Computed properties of SrPtGa3 (Cmcm)

The starting structure is a guess, made by putting other elements into another crystal's structure, and relaxing or resizing it with learned potentials.

How was it computed?
The geometry is from r2SCAN (our DFT code, 500 eV cutoff) under symmetry constraints. Values from PBEsol (our DFT code) and the machine-learned potential MACE-MPA-0 follow a separate relaxation.

Computing times, on virtual CPUs of a shared AMD EPYC server
Method | k-points | One run
r2SCAN (our DFT code) | 6×6×5 | 61 s on 1 CPU
r2SCAN (GPAW) | 6×6×5 | not given
PBEsol (our DFT code) | 6×6×5 | 49 s on 1 CPU
r2SCAN+SOC (our DFT code) | 6×6×5 | 79 s on 2 CPUs
HSE06 (our DFT code) | 6×6×5 | 57 s on 6 CPUs
HSEsol (our DFT code) | 6×6×5 | 47 s on 6 CPUs
MACE-MPA-0 | n/a | under 1 s on 1 CPU
One run is the wall time to compute the 10-atom cell from scratch, at fixed geometry with those k-points, plus any analysis of its bands, orbitals and charges, which differs between methods.

The density of states is a broadened average over interpolated bands, and can be 20% or more from the value at the Fermi level itself.

What does the calculation predict?
Formation energy (eV/atom): r2SCAN gives −0.764, PBEsol gives −0.707, MACE-MPA-0 gives −0.689
Volume per atom (Å³): r2SCAN gives 20.10, PBEsol gives 19.72, MACE-MPA-0 gives 21.01
Bulk modulus (GPa): PBEsol gives 80, MACE-MPA-0 gives 51
Density of states at E_F (states/eV per atom): r2SCAN gives 0.28, PBEsol gives 0.31
Shear modulus (GPa): PBEsol gives 39, MACE-MPA-0 gives 22
Debye temperature from elasticity (K): PBEsol gives 267, MACE-MPA-0 gives 204

It has no band gap in r2SCAN. It has none in HSE06 or HSEsol either.

What is known of its stability?
At 0 K, PBEsol finds no imaginary vibration at the zone centre.

Where are the atoms?
The crystal is orthorhombic (Cmcm). Its primitive cell in extended XYZ format, in Å:
10
Lattice="3.1729 -5.2185 0 3.1729 5.2185 0 0 0 6.0707" pbc="T T T"
Ga 3.173 1.618 4.553
Ga 3.173 -1.618 1.518
Ga 1.718 0 3.035
Ga 4.628 0 3.035
Ga 4.628 0 0
Ga 1.718 0 0
Sr 3.173 -2.728 4.553
Sr 3.173 2.728 1.518
Pt 3.173 4.106 4.553
Pt 3.173 -4.106 1.518